Relaxed surfaces of Y8CoAl7W8O48 (P1)

Miller indices refer to the conventional cell with roughly a = 10.7 Å, b = 10.2 Å, c = 8.8 Å, alpha = 54.6°, beta = 90.0°, gamma = 90.0°. A slab's termination, or an adsorbate's site, needn't be the most stable one. Unless it was free, the lattice is the bulk crystal's, which may come from another functional.

A (100) slab (7 Al, 1 Co, 48 O, 8 W and 8 Y atoms), relaxed in r2SCAN+rVV10 with the first 28 atoms held:
72
Lattice="8.8315 0 0 2.8996 8.3482 0 0 0 26.7619" pbc="T T F"
Y 8.667 3.34 11.181
Y 5.702 7.514 11.19
O 3.91 3.847 12.004
O 9.775 8.017 12.015
Co 5.694 4.402 12.113
Al 8.665 0.177 12.156
O 7.486 5.022 12.247
O 1.613 0.847 12.261
W 2.794 2.348 12.284
W 8.657 6.516 12.286
O 8.08 1.817 12.971
O 1.444 3.434 12.975
O 5.116 5.984 13.001
O 7.307 7.603 12.978
O 3.67 1.813 13.781
O 5.847 3.43 13.778
O 9.536 5.988 13.785
O 2.886 7.61 13.786
O 6.025 0.845 14.501
W 7.191 2.36 14.46
O 3.055 5.021 14.507
W 4.233 6.524 14.486
Al 4.249 0.18 14.609
Al 10.113 4.353 14.611
O 8.329 3.848 14.741
O 5.36 8.022 14.745
Y 4.245 3.351 15.586
Y 10.112 7.526 15.587
O 8.816 0.693 7.531
O 5.848 4.876 7.54
O 6.474 2.285 8.493
O 3.51 6.478 8.511
O 4.1 3.302 9.046
W 6.071 3.961 8.954
O 9.958 7.473 9.046
W 3.105 8.162 8.965
O 2.076 0.466 9.248
O 7.946 4.626 9.245
Al 2.975 1.994 9.486
Al 8.837 6.161 9.483
Y 6.121 0.916 10.255
Y 3.159 5.12 10.263
O 8.392 1.109 10.415
O 1.923 3.02 10.447
O 5.451 5.274 10.422
O 7.787 7.191 10.442
O 3.855 1.32 10.938
O 9.723 5.5 10.939
O 6.376 3.032 11.016
O 3.429 7.195 11.046
O 1.974 3.025 15.714
O 7.838 7.199 15.713
O 8.268 1.331 15.811
O 5.302 5.505 15.83
O 3.982 1.117 16.341
O 6.337 3.021 16.292
O 9.848 5.29 16.343
O 3.37 7.193 16.31
Y 1.708 0.954 16.507
Y 7.577 5.126 16.505
Al 7.389 2.002 17.262
Al 4.422 6.177 17.283
O 6.489 0.474 17.509
O 3.523 4.646 17.518
O 8.5 3.317 17.709
O 5.534 7.495 17.717
W 1.645 3.998 17.8
W 7.511 8.173 17.798
O 2.038 2.316 18.262
O 7.904 6.491 18.26
O 4.399 0.714 19.227
O 10.257 4.885 19.23

A (011) slab (14 Al, 2 Co, 96 O, 16 W and 16 Y atoms), relaxed in r2SCAN+rVV10 with the first 68 atoms held:
144
Lattice="8.8374 0 0 0.0088 10.6586 0 0 0 31.8134" pbc="T T F"
O 6.705 2.28 12.309
O 2.289 3.084 12.315
Al 7.365 6.781 12.417
Al 2.947 9.236 12.418
W 3.163 1.584 12.845
W 7.585 3.778 12.843
O 3.761 7.607 12.864
O 8.179 8.417 12.871
O 8.407 5.614 13.447
O 3.992 10.402 13.448
O 8.459 0.288 13.523
O 4.048 5.076 13.523
Y 6.119 0.478 13.837
Y 1.704 4.895 13.837
O 4.515 2.271 13.934
O 0.099 3.085 13.926
O 6.151 6.886 13.873
O 1.73 9.133 13.879
O 2.042 1.312 14.341
O 6.462 4.043 14.34
W 4.345 6.908 14.493
W 8.762 9.111 14.502
Al 0.255 1.455 14.847
Al 4.674 3.909 14.848
O 2.561 6.65 15.066
O 6.98 9.391 15.064
O 7.314 1.564 15.518
O 2.895 3.804 15.511
Y 7.339 5.809 15.546
O 0.143 7.614 15.506
O 4.566 8.395 15.503
Y 2.928 10.205 15.553
O 4.969 5.593 15.819
O 0.558 10.424 15.821
O 5.09 0.27 16.002
O 0.673 5.095 15.993
O 0.836 2.286 16.482
O 5.252 3.075 16.48
Al 1.496 6.787 16.59
Co 5.87 9.283 16.567
W 6.157 1.601 17.032
W 1.718 3.784 17.013
O 6.739 7.619 17.032
O 2.317 8.418 17.041
O 2.54 5.619 17.616
O 6.965 10.424 17.612
O 2.591 0.296 17.694
O 7.013 5.092 17.693
Y 0.274 0.477 18.009
Y 4.676 4.901 18.013
O 0.285 6.896 18.049
O 7.494 2.292 18.107
O 3.069 3.091 18.096
O 4.697 9.151 18.056
O 5.016 1.322 18.515
O 0.595 4.053 18.511
W 7.309 6.938 18.653
W 2.901 9.112 18.673
Al 3.227 1.461 19.017
Al 7.648 3.938 19.028
O 5.53 6.658 19.24
O 1.117 9.384 19.235
O 1.449 1.567 19.689
O 5.869 3.812 19.685
Y 1.47 5.812 19.718
O 3.112 7.614 19.677
O 7.53 8.429 19.67
Y 5.899 10.218 19.723
O 8.576 0.477 7.487
O 4.18 5.122 7.527
O 3.849 2.307 8.105
O 8.284 3.174 8.186
Co 0.093 9.477 8.305
Al 4.523 6.625 8.509
O 5.255 8.22 8.566
O 0.811 7.824 8.686
W 0.105 1.672 8.822
W 4.536 3.772 8.774
O 1.189 10.505 9.298
O 5.452 0.257 9.371
O 1.059 5.147 9.397
O 5.618 5.578 9.403
O 6.013 3.042 9.623
O 3.21 6.831 9.648
O 7.608 9.214 9.609
Y 3.244 0.547 9.71
O 1.631 2.354 9.655
Y 7.661 4.846 9.739
W 5.784 9.13 10.132
O 7.886 1.293 10.213
O 3.487 4.084 10.177
W 1.335 6.914 10.168
Al 6.087 1.389 10.715
Al 1.682 3.983 10.725
O 4.017 9.363 10.822
O 8.427 6.673 10.869
O 4.351 1.618 11.323
O 8.772 3.755 11.322
O 6.039 7.679 11.267
O 1.632 8.362 11.299
Y 8.801 10.094 11.428
Y 4.381 5.91 11.473
O 6.44 10.406 11.625
O 2.036 5.599 11.654
O 2.14 0.282 11.796
O 6.563 5.086 11.819
O 7.926 5.605 19.965
O 3.508 10.435 19.967
O 8.084 0.277 20.166
O 3.669 5.105 20.176
O 3.813 2.318 20.617
O 8.232 3.063 20.62
Al 4.455 6.826 20.776
Al 0.035 9.211 20.773
W 0.28 1.585 21.195
W 4.701 3.795 21.194
O 0.88 7.641 21.208
O 5.298 8.4 21.208
O 5.563 0.285 21.736
O 1.151 5.098 21.739
O 5.488 5.601 21.855
O 1.071 10.436 21.852
Y 3.325 0.602 22.22
Y 7.748 4.788 22.215
O 3.227 6.952 22.206
O 7.644 9.088 22.201
O 1.631 2.247 22.299
O 6.053 3.135 22.298
O 7.939 1.369 22.706
O 3.523 4.008 22.707
W 1.283 6.985 22.933
W 5.7 9.054 22.935
Al 6.11 1.368 23.045
Al 1.694 4.015 23.047
O 8.438 6.546 23.343
O 4.019 9.498 23.343
O 4.501 1.613 23.722
O 0.083 3.771 23.721
Y 4.248 5.904 23.694
Y 8.669 10.131 23.691
O 5.77 7.563 23.922
O 1.355 8.476 23.921
O 2.09 5.645 24.091
O 6.511 10.392 24.089

A (010) slab (14 Al, 2 Co, 96 O, 16 W and 16 Y atoms), relaxed in r2SCAN+rVV10 with the first 68 atoms held:
144
Lattice="8.8315 0 0 -0.0068 10.6586 0 0 0 31.8222" pbc="T T F"
O 7.552 1.535 12.125
O 3.132 3.775 12.13
Y 7.518 5.773 12.09
O 5.886 7.582 12.145
O 1.467 8.384 12.14
Y 3.092 10.195 12.112
O 3.464 6.619 12.577
O 7.879 9.355 12.578
Al 5.773 1.429 12.796
Al 1.356 3.882 12.795
W 1.68 6.886 13.147
W 6.098 9.082 13.146
O 3.982 1.287 13.303
O 8.399 4.018 13.302
O 1.515 2.25 13.718
O 5.926 3.058 13.712
Y 8.741 0.462 13.806
Y 4.319 4.859 13.798
O 8.707 6.863 13.765
O 4.295 9.105 13.773
O 6.405 0.263 14.12
O 1.981 5.05 14.12
O 6.452 5.589 14.201
O 2.034 10.373 14.197
W 2.865 1.557 14.805
W 7.272 3.757 14.799
O 2.26 7.578 14.778
O 6.684 8.394 14.78
Al 7.497 6.757 15.228
Al 3.076 9.208 15.231
O 8.155 2.271 15.337
O 3.744 3.055 15.334
O 3.91 0.243 15.823
O 8.319 5.072 15.824
O 4.026 5.573 15.998
O 8.448 10.395 16.003
O 1.693 1.516 16.299
O 6.094 3.777 16.302
Y 1.656 5.767 16.268
O 0.017 7.59 16.311
O 4.431 8.381 16.316
Y 6.065 10.185 16.265
O 6.43 6.62 16.751
O 2.015 9.345 16.757
Co 8.733 1.382 16.918
Al 4.321 3.88 16.971
W 4.648 6.883 17.321
W 0.24 9.064 17.347
O 6.949 1.272 17.474
O 2.536 4.009 17.476
O 4.483 2.243 17.888
O 0.055 3.046 17.893
O 2.842 6.855 17.944
O 7.262 9.099 17.944
Y 2.875 0.448 17.98
Y 7.284 4.853 17.973
O 0.531 0.241 18.295
O 4.95 5.046 18.293
O 0.587 5.573 18.371
O 5.001 10.373 18.372
W 5.833 1.55 18.972
W 1.398 3.726 18.963
O 5.226 7.575 18.953
O 0.818 8.372 18.963
Al 1.639 6.726 19.409
Al 6.044 9.206 19.404
O 2.288 2.237 19.505
O 6.709 3.047 19.509
O 6.919 5.625 7.726
O 2.554 10.375 7.725
O 3.245 7.54 7.888
O 7.661 8.449 7.901
O 4.541 1.533 8.086
O 0.098 3.715 8.113
Y 4.769 5.866 8.128
Y 0.354 10.098 8.136
O 0.583 6.529 8.488
O 5.018 9.449 8.493
Co 2.918 1.344 8.671
Al 7.331 3.965 8.762
W 7.733 6.951 8.884
W 3.335 9.015 8.894
O 5.494 3.965 9.107
O 1.047 1.289 9.154
O 7.349 2.187 9.524
O 2.982 3.07 9.498
Y 1.243 4.705 9.549
Y 5.719 0.533 9.648
O 5.77 6.916 9.621
O 1.387 9.06 9.614
O 3.449 0.272 10.03
O 3.519 5.549 9.957
O 7.925 10.377 9.97
O 7.85 5.062 10.076
W 8.733 1.557 10.608
W 4.305 3.75 10.614
O 8.121 7.605 10.618
O 3.718 8.383 10.627
Al 4.548 6.782 11.043
Al 0.134 9.178 11.043
O 5.182 2.27 11.2
O 0.781 3.03 11.204
O 5.332 5.068 11.649
O 0.919 0.235 11.664
O 1.076 5.57 11.859
O 5.47 10.399 11.852
O 6.841 0.232 20.02
O 2.428 5.056 20.015
O 6.972 5.576 20.206
O 2.547 10.373 20.206
Y 4.603 5.861 20.341
Y 0.178 10.095 20.352
O 4.642 1.582 20.512
O 0.226 3.709 20.515
O 7.366 8.302 20.548
O 2.951 7.647 20.551
O 0.568 6.637 20.998
O 4.98 9.314 20.996
Al 2.904 1.366 21.104
Al 7.32 3.928 21.106
O 1.1 1.251 21.654
O 5.515 4.041 21.651
W 7.655 6.85 21.668
W 3.235 9.098 21.668
Y 5.753 0.53 22.099
Y 1.341 4.763 22.094
O 7.396 2.299 22.211
O 2.981 2.993 22.209
O 5.784 6.791 22.191
O 1.364 9.161 22.194
O 3.53 0.205 22.449
O 3.373 5.534 22.421
O 7.784 10.416 22.418
O 7.944 5.088 22.451
W 0.048 1.566 23.063
W 4.464 3.729 23.06
O 8.136 7.772 23.242
O 3.722 8.179 23.241
Al 4.46 6.583 23.315
Al 0.039 9.369 23.317
O 5.145 2.254 23.726
O 0.731 3.04 23.728
O 0.395 0.211 24.304
O 4.814 5.083 24.301

A (-111) slab (14 Al, 2 Co, 96 O, 16 W and 16 Y atoms), relaxed in r2SCAN+rVV10 with the first 73 atoms held:
144
Lattice="8.8374 0 0 2.9064 13.529 0 0 0 30.5209" pbc="T T F"
O 10.151 10.391 12.082
O 7.525 6.402 12.173
O 5.938 4.203 12.518
O 9.788 7.666 12.617
O 3.971 0.868 12.684
W 5.72 6 12.65
O 9.297 13.075 12.687
Y 1.633 0.52 12.819
O 8.336 1.331 12.949
Al 7.291 2.883 12.861
O 1.523 4.819 12.997
O 5.425 8.048 13.012
Al 7.512 12.666 13.024
O 3.938 5.874 13.265
W 8.967 9.487 13.277
O 3.672 10.366 13.285
Y 3.086 8.004 13.376
O 5.733 12.161 13.463
O 3.697 3.265 13.722
O 8.093 10.995 13.785
O 6.08 2.069 14.077
O 8.113 3.889 14.223
Y 8.724 6.213 14.153
O 7.846 8.351 14.287
Co 2.828 4.862 14.382
O 6.353 6.22 14.498
W 4.266 1.73 14.579
O 10.319 9.356 14.558
W 4.552 11.215 14.629
O 3.508 12.877 14.632
Y 7.265 0.187 14.723
Al 6.059 8.151 14.774
O 7.803 13.391 14.813
O 2.488 1.147 14.868
O 2.056 6.506 14.953
O 5.903 10.002 15.053
O 4.281 7.823 15.369
O 1.655 3.84 15.473
O 8.907 1.63 15.802
W 8.697 3.429 15.935
O 3.923 5.115 15.909
O 3.429 10.501 15.971
O 9.852 11.818 15.965
Al 1.425 0.313 16.145
Y 7.508 11.482 16.1
O 5.373 12.289 16.236
O 4.488 2.276 16.298
O 8.395 5.483 16.3
Al 10.478 10.082 16.288
O 6.912 3.296 16.546
W 3.123 6.919 16.584
O 6.64 7.797 16.573
Y 6.078 5.431 16.66
O 8.699 9.591 16.745
O 6.659 0.688 17.006
O 2.219 8.419 17.058
Y 2.856 3.652 17.444
O 3.118 13.027 17.356
O 2.24 1.321 17.511
O 1.983 5.784 17.58
Al 5.845 2.246 17.66
O 9.317 3.65 17.785
O 4.461 6.8 17.857
W 7.522 8.649 17.915
O 6.477 10.31 17.92
W 10.149 12.662 17.857
Y 4.305 11.148 18.009
Al 9.031 5.585 18.06
O 10.773 10.81 18.091
O 8.365 12.105 18.149
O 5.026 3.952 18.232
O 8.873 7.435 18.341
O 7.254 5.253 18.655
O 2.2 8.667 7.431
O 6.467 12.766 8.446
O 4.528 8.798 8.895
W 2.756 8.477 9.027
O 3.118 6.598 9.129
O 0.96 3.319 9.484
O 6.831 10.352 9.483
O 5.327 4.054 9.603
O 2.336 10.357 9.64
Y 7.372 3.202 9.735
Al 4.23 5.464 9.82
O 9.626 8.282 9.816
O 8.439 1.199 9.962
W 6.102 12.018 9.954
O 9.559 12.717 10.018
Al 1.291 1.652 10.069
Y 9.014 10.398 10.057
O 2.177 0.175 10.427
O 9.415 5.799 10.502
Y 5.563 8.892 10.811
O 4.72 11.009 10.783
O 3.108 4.564 10.874
O 5.274 6.484 10.884
Al 8.857 7.414 11.147
W 1.271 4.334 11.236
W 7.438 0.111 11.269
O 6.397 1.915 11.28
O 3.381 8.744 11.301
Al 3.033 10.574 11.337
O 7.373 12.174 11.255
Y 4.311 2.765 11.524
O 1.933 2.408 11.584
O 8.319 3.699 11.603
O 7.912 9.029 11.643
O 2.9 12.549 11.686
O 4.682 1.245 18.765
O 6.018 12.622 19.079
W 2.883 0.883 19.217
O 6.892 2.539 19.197
O 3.95 9.236 19.192
O 6.407 7.99 19.274
Al 7.206 11.186 19.321
Y 10.52 8.9 19.436
O 2.54 2.89 19.462
O 8.379 9.759 19.542
Al 4.61 7.603 19.694
O 10.235 13.119 19.675
O 1.043 0.845 19.83
O 9.53 5.207 19.804
W 6.101 4.501 19.886
Y 9.032 3.045 20.064
O 2.859 7.005 20.225
O 3.786 11.763 20.203
O 5.244 5.987 20.359
Y 5.941 1.364 20.734
Co 11.681 13.339 20.73
O 6.318 10.647 20.768
O 4.934 3.35 21.016
O 3.468 1.236 21.061
Al 3.22 3.073 21.081
O 7.378 4.234 21.099
O 9.15 7.472 21.151
Y 7.199 8.689 21.185
W 1.612 6.14 21.256
W 4.163 10.233 21.301
O 4.995 8.486 21.399
O 2.425 9.747 21.356
O 7.974 1.23 21.489
O 1.984 4.139 21.641
O 1.996 6.369 22.912
O 4.405 10.907 22.853

A (111) slab (14 Al, 2 Co, 96 O, 16 W and 16 Y atoms), relaxed in r2SCAN+rVV10 with the first 73 atoms held:
144
Lattice="8.8374 0 0 -2.8889 13.5416 0 0 0 30.5192" pbc="T T F"
O -0.08 4.092 12.085
O 6.143 8.079 12.179
O 4.557 10.272 12.534
O -0.44 6.815 12.627
O 5.48 0.096 12.682
O 7.905 1.41 12.697
W 4.336 8.478 12.654
Y 3.163 0.433 12.819
Co 5.862 11.627 12.824
O -1.881 13.169 12.945
Al 6.116 1.829 13.006
O 4.039 6.438 13.019
O 0.134 9.659 13.017
O 2.28 4.124 13.294
W 7.577 4.996 13.283
O 2.552 8.628 13.265
Y 1.695 6.489 13.378
O 4.338 2.326 13.471
O 2.309 11.238 13.731
O 6.697 3.488 13.785
O 4.688 12.44 14.079
Y -1.508 8.262 14.161
O -2.107 10.603 14.216
O 6.454 6.127 14.299
Al 1.487 9.675 14.38
O 4.96 8.26 14.509
O 2.111 1.604 14.633
W 3.155 3.269 14.636
O 0.09 5.117 14.562
W 2.893 12.789 14.589
Y -0.059 0.766 14.734
O 6.402 1.097 14.819
Al 4.665 6.335 14.782
O 1.108 13.351 14.864
O 0.664 7.974 14.952
O 4.507 4.481 15.071
O 2.886 6.661 15.368
O 0.276 10.66 15.462
O -1.316 12.865 15.795
O 2.532 9.387 15.908
W -1.538 11.065 15.912
O -0.388 2.666 15.969
O 2.033 3.977 15.981
Y 6.11 3.009 16.099
Al 2.93 0.638 16.151
O 3.975 2.191 16.245
Al 0.247 4.401 16.293
O -1.833 9.019 16.294
O 3.103 12.229 16.303
O 5.521 11.206 16.547
O 5.244 6.683 16.581
W 1.709 7.57 16.564
Y 4.667 9.066 16.664
O 7.306 4.9 16.754
O 8.162 0.272 17.013
O 0.827 6.063 17.069
O 1.712 1.457 17.366
Y 1.461 10.834 17.445
O 0.855 13.171 17.507
O 0.587 8.705 17.578
Al 4.459 12.245 17.664
O 3.06 7.692 17.844
O -0.908 10.844 17.782
W -0.093 1.823 17.87
O 5.081 4.18 17.932
W 6.148 5.863 17.924
Y 2.911 3.333 18.024
O 6.963 2.39 18.141
O 0.541 3.67 18.1
Al -1.198 8.933 18.056
O 3.635 10.545 18.237
O -1.352 7.069 18.345
O 5.86 9.238 18.651
O 0.809 5.832 7.438
O 5.037 1.729 8.431
O 3.137 5.691 8.899
W 1.367 6.02 9.034
O 1.735 7.898 9.137
O 5.437 4.132 9.482
O -0.43 11.173 9.492
O 0.944 4.136 9.645
O 3.948 10.446 9.63
O -0.602 6.211 9.822
Al 2.851 9.029 9.833
Y 6.006 11.281 9.757
W 4.698 2.471 9.948
O 8.172 1.765 10.027
O -1.78 13.293 9.982
Y 7.622 4.093 10.06
Al -0.087 12.836 10.076
O 3.685 0.778 10.429
O -0.797 8.694 10.515
O 3.324 3.479 10.785
Y 4.177 5.596 10.814
O 3.893 7.998 10.883
O 1.73 9.925 10.895
O 5.979 2.307 11.242
Al -1.369 7.075 11.157
W 0.128 0.858 11.285
Al 1.64 3.925 11.344
O 1.993 5.749 11.304
W -0.105 10.155 11.257
O 5.037 12.578 11.322
O 6.521 5.456 11.644
O -1.886 10.789 11.613
Y 2.942 11.721 11.556
O 0.566 12.081 11.588
O 1.516 1.942 11.704
O 3.301 13.257 18.764
O 4.548 1.872 19.11
W 4.392 0.066 19.216
O 2.548 5.231 19.219
O 5.519 11.966 19.219
O 4.995 6.525 19.257
Co 5.774 3.285 19.361
Y 0.288 5.571 19.429
O 1.189 11.582 19.461
O -0.027 1.396 19.649
O 6.93 4.768 19.56
Al 3.199 6.918 19.658
O 2.575 0.066 19.844
O -0.679 9.289 19.789
W 4.721 10.016 19.892
Y -1.159 11.426 20.048
O 1.441 7.481 20.174
O 3.836 8.535 20.338
O 2.291 2.679 20.443
Al 1.459 1.125 20.674
O 4.827 3.912 20.771
Y 4.583 13.174 20.769
O 3.575 11.157 21.04
O 6.016 10.257 21.095
Al 1.858 11.421 21.082
O 2.086 13.258 21.063
Y 5.774 5.882 21.177
O -1.103 7.061 21.18
W 0.239 8.355 21.252
W 2.745 4.346 21.364
O 1.01 4.829 21.398
O 3.57 6.091 21.388
O 0.615 10.342 21.636
O -2.299 13.475 21.604
O 0.709 8.088 22.88
O 3.067 3.82 22.955

A (1-10) slab (14 Al, 2 Co, 96 O, 16 W and 16 Y atoms), relaxed in r2SCAN+rVV10 with the first 73 atoms held:
144
Lattice="8.8315 0 0 -2.9064 13.5316 0 0 0 30.5407" pbc="T T F"
O 4.593 3.261 11.872
O 2.954 5.448 12.183
O 6.809 1.965 12.283
Co 2.801 3.537 12.443
O 1.061 8.837 12.421
O 3.464 10.124 12.371
Y -1.314 9.157 12.51
W 4.298 6.644 12.605
O 5.352 8.326 12.601
O 2.523 1.677 12.737
O 7.383 4.813 12.674
W 1.68 10.685 12.654
Al 5.983 0.267 12.862
O 1.017 3.793 12.947
O -2.147 12.88 13.009
Y 0.14 1.674 13.072
O -0.124 11.049 13.155
O 0.777 6.446 13.454
O 2.26 12.236 13.511
O 3.132 7.61 13.773
Y 5.774 3.457 13.854
O 4.922 1.316 13.978
W -0.099 4.937 13.955
O 5.187 5.806 13.951
O 7.337 0.286 14.226
O 3.43 3.488 14.23
Al 1.356 8.105 14.231
O 6.452 10.315 14.284
Y 4.319 9.492 14.417
Al -1.334 11.868 14.372
O -0.433 8.524 14.546
W 3.147 1.459 14.617
O 7.907 3.121 14.615
O 1.981 9.84 14.553
O 0.017 13.192 14.71
O 1.337 1.855 15.065
O 7.552 5.844 15.152
O 5.926 8.022 15.46
O 0.941 4.539 15.576
Al 5.773 6.174 15.744
O 4.026 11.411 15.708
O -2.401 12.699 15.655
Y 1.656 11.73 15.801
W -1.56 9.242 15.884
O -0.512 10.909 15.88
W 4.648 13.258 15.941
O 5.475 4.24 16.026
O 1.515 7.39 15.964
Al 0.119 2.84 16.148
O 3.982 6.376 16.232
O 3.724 1.911 16.315
O 5.749 0.089 16.449
Y 3.099 4.263 16.374
O 3.744 9.02 16.739
O 8.133 1.278 16.798
Y -0.09 6.036 17.136
O 6.094 10.185 17.056
W 2.865 7.515 17.247
O -0.676 8.405 17.225
O 7.886 3.889 17.259
O 1.474 2.855 17.513
O 6.405 6.074 17.506
Al 4.321 10.679 17.518
O 0.587 12.875 17.576
Al 4.545 0.892 17.681
Y -1.547 12.063 17.707
O 2.536 11.092 17.836
O 4.95 12.413 17.84
W 6.105 4.025 17.875
O 2.041 5.689 17.905
O 5.893 2.227 18.012
O 4.301 4.429 18.354
O 1.693 8.404 18.448
O 0.801 4.439 7.638
O -1.462 8.739 7.564
O 1.002 2.172 8.859
O 0.994 12.575 8.919
O 6.83 6.454 9.128
O 0.55 7.702 9.132
W 1.335 4.174 9.246
W -1.183 8.196 9.155
O 2.679 5.452 9.308
Y 4.634 6.681 9.342
Al 8.592 1.102 9.432
O 4.434 2.247 9.418
O 6.874 1.362 9.477
O 5.452 12.792 9.458
Y 2.949 12.889 9.745
O 5.549 8.644 9.762
Al 0.129 11.385 9.854
O -0.717 9.845 10.101
O 6.603 3.985 10.179
O 0.147 5.041 10.342
Y 2.773 1.091 10.463
W 5.725 2.501 10.627
O 2.235 3.205 10.709
O -0.985 12.446 10.681
Al 7.221 5.609 10.857
O 1.623 11.114 10.876
O 3.458 7.768 10.965
O 0.424 0.94 11.054
Y 1.306 6.931 11.089
Al 4.633 9.204 11.203
O 4.923 0.543 11.303
O 5.43 5.995 11.252
O -0.961 7.281 11.313
W 6.029 12.445 11.301
O 5.847 10.638 11.429
O 4.235 12.796 11.757
O 0.069 10.603 18.838
O 1.063 0.435 18.934
O 3.51 1.725 18.923
O 3.92 7.05 18.89
Y 7.517 0.777 18.996
Co -0.049 8.613 19.118
O 2.523 13.472 19.241
W 1.722 2.361 19.279
O -0.354 6.77 19.259
O 4.458 10.2 19.284
W 1.479 11.658 19.253
Al 2.965 5.448 19.379
O -0.115 2.59 19.644
O 6.567 4.521 19.634
Y 6.238 6.937 19.694
O -1.752 9.013 19.728
O 2.402 3.829 20.017
O -2.099 11.736 20.109
Y 2.785 8.437 20.462
O 2.255 10.735 20.513
Al -1.203 13.21 20.454
W 5.731 10.034 20.587
O 0.487 12.758 20.563
Al 7.591 3.487 20.702
O 2.171 6.323 20.695
Y 4.452 1.223 20.794
O 6.496 2.081 20.923
O 0.581 8.415 20.858
O 2.035 1.347 21.036
O 4.971 8.377 21.048
O -0.128 4.62 21.405
W 0.199 6.503 21.468
O 7.254 6.793 21.614
O 5.371 10.783 22.096
O 0.783 6.793 23.044

A (110) slab (14 Al, 2 Co, 96 O, 16 W and 16 Y atoms), relaxed in r2SCAN+rVV10 with the first 73 atoms held:
144
Lattice="8.8315 0 0 2.8928 13.546 0 0 0 30.5082" pbc="T T F"
O 3.125 6.733 11.861
O 1.508 4.553 12.172
O 5.346 8.042 12.275
O 8.448 1.166 12.421
O 4.908 13.42 12.368
Y 6.065 0.839 12.498
Al 10.181 6.407 12.45
O 3.903 1.675 12.592
W 2.858 3.338 12.6
O 5.919 5.193 12.664
O 9.885 8.339 12.728
W 3.133 12.834 12.66
Al 4.532 9.723 12.843
O 8.392 6.202 12.933
O 8.119 10.673 13.007
Y 7.511 8.331 13.06
O 10.155 12.494 13.152
O 8.149 3.572 13.459
O 3.711 11.294 13.506
O 1.686 2.385 13.751
Y 4.313 6.559 13.842
O 3.737 4.191 13.94
W 7.265 5.074 13.951
O 3.457 8.697 13.965
Co 8.726 1.897 14.156
O 1.975 6.51 14.213
O 5.879 9.722 14.219
O 7.894 13.234 14.273
Y 2.868 0.508 14.417
Al 8.937 11.679 14.367
O 0.524 0.15 14.537
O 6.942 1.469 14.526
O 6.445 6.885 14.609
W 10.505 8.556 14.578
O 10.292 10.357 14.709
O 6.087 4.163 15.147
O 8.7 8.157 15.051
O 4.477 1.978 15.451
O 8.312 5.478 15.569
Al 4.314 3.832 15.737
O 7.872 10.851 15.652
O 5.461 12.132 15.697
Y 3.085 11.8 15.803
W 5.826 0.764 15.878
O 8.879 2.607 15.949
W 6.092 10.286 15.931
O 9.759 12.641 15.88
O 4.019 5.765 16.015
Al 7.491 7.171 16.138
O 2.529 3.623 16.214
Y 1.649 5.751 16.346
O 2.253 8.095 16.289
O 4.288 9.918 16.439
O 2.281 0.976 16.72
O 6.677 8.737 16.794
O 7.538 13.365 17.045
Y 7.277 3.981 17.127
O 6.702 1.612 17.223
W 1.392 2.483 17.212
O 6.424 6.125 17.253
O 4.944 3.936 17.498
O 8.841 7.161 17.504
Al 5.759 12.869 17.508
O 10.858 10.655 17.555
Al 3.069 9.1 17.651
Y 8.728 11.485 17.707
O 6.391 11.134 17.832
O 3.969 12.444 17.82
O 9.411 4.303 17.883
W 4.641 5.982 17.864
O 4.424 7.781 17.996
O 2.836 5.575 18.337
O 9.057 1.581 18.429
O 5.937 1.29 7.566
O 8.296 6.184 7.931
O 8.625 8.882 8.578
O 2.415 10.964 8.961
O 7.962 2.315 9.132
O 5.416 3.561 9.136
W 6.23 1.816 9.162
O 1.263 4.304 9.198
Y 3.253 3.22 9.312
Al 7.135 9.201 9.297
W 8.879 5.619 9.422
O 2.988 7.728 9.387
O 5.445 8.697 9.448
O 6.736 10.983 9.503
O 4.144 1.321 9.765
Y 4.417 10.696 9.783
Al 10.393 12.188 9.857
O 6.694 0.196 10.117
Y 10.067 9.087 10.087
O 5.188 6.05 10.215
O 7.572 4.848 10.417
O 9.58 6.823 10.583
W 4.272 7.545 10.607
O 9.241 11.18 10.672
Al 5.764 4.408 10.885
O 3.054 12.488 10.866
O 2.031 2.193 10.952
O 7.706 9.137 11.006
Y 8.698 2.948 11.146
Al 3.2 0.762 11.206
O 3.961 3.997 11.231
O 6.404 2.704 11.315
O 3.503 9.448 11.27
W 7.444 11.118 11.334
O 7.309 12.942 11.492
O 5.65 10.795 11.807
O 10.28 13 18.818
O 2.047 8.248 18.889
O 8.48 9.598 18.949
O 2.47 2.922 19
Al 7.322 1.388 19.078
O 2.969 0.042 19.177
O 6.967 3.237 19.202
O 3.915 10.092 19.24
W 9.078 7.639 19.289
Y 6.096 9.312 19.261
W 2.847 11.818 19.251
Al 1.465 4.538 19.389
O 5.464 1.129 19.603
Y 4.775 3.296 19.606
O 5.105 5.494 19.63
O 7.244 7.354 19.642
O 9.749 6.134 20
O 8.077 11.993 20.326
O 10.606 10.81 20.443
W 7.198 13.541 20.354
Y 1.227 1.501 20.51
O 3.7 12.764 20.473
O 9.464 3.632 20.698
Al 6.089 6.554 20.729
Co 8.701 10.24 20.662
O 7.92 1.536 20.805
Y 2.902 8.812 20.771
O 4.87 7.82 20.944
O 9.415 8.551 20.998
O 7.022 9.86 21.07
O 7.131 5.319 21.433
O 5.724 3.078 21.545
W 7.506 3.473 21.45
O 3.442 0.76 21.682
O 8.054 3.18 23.036
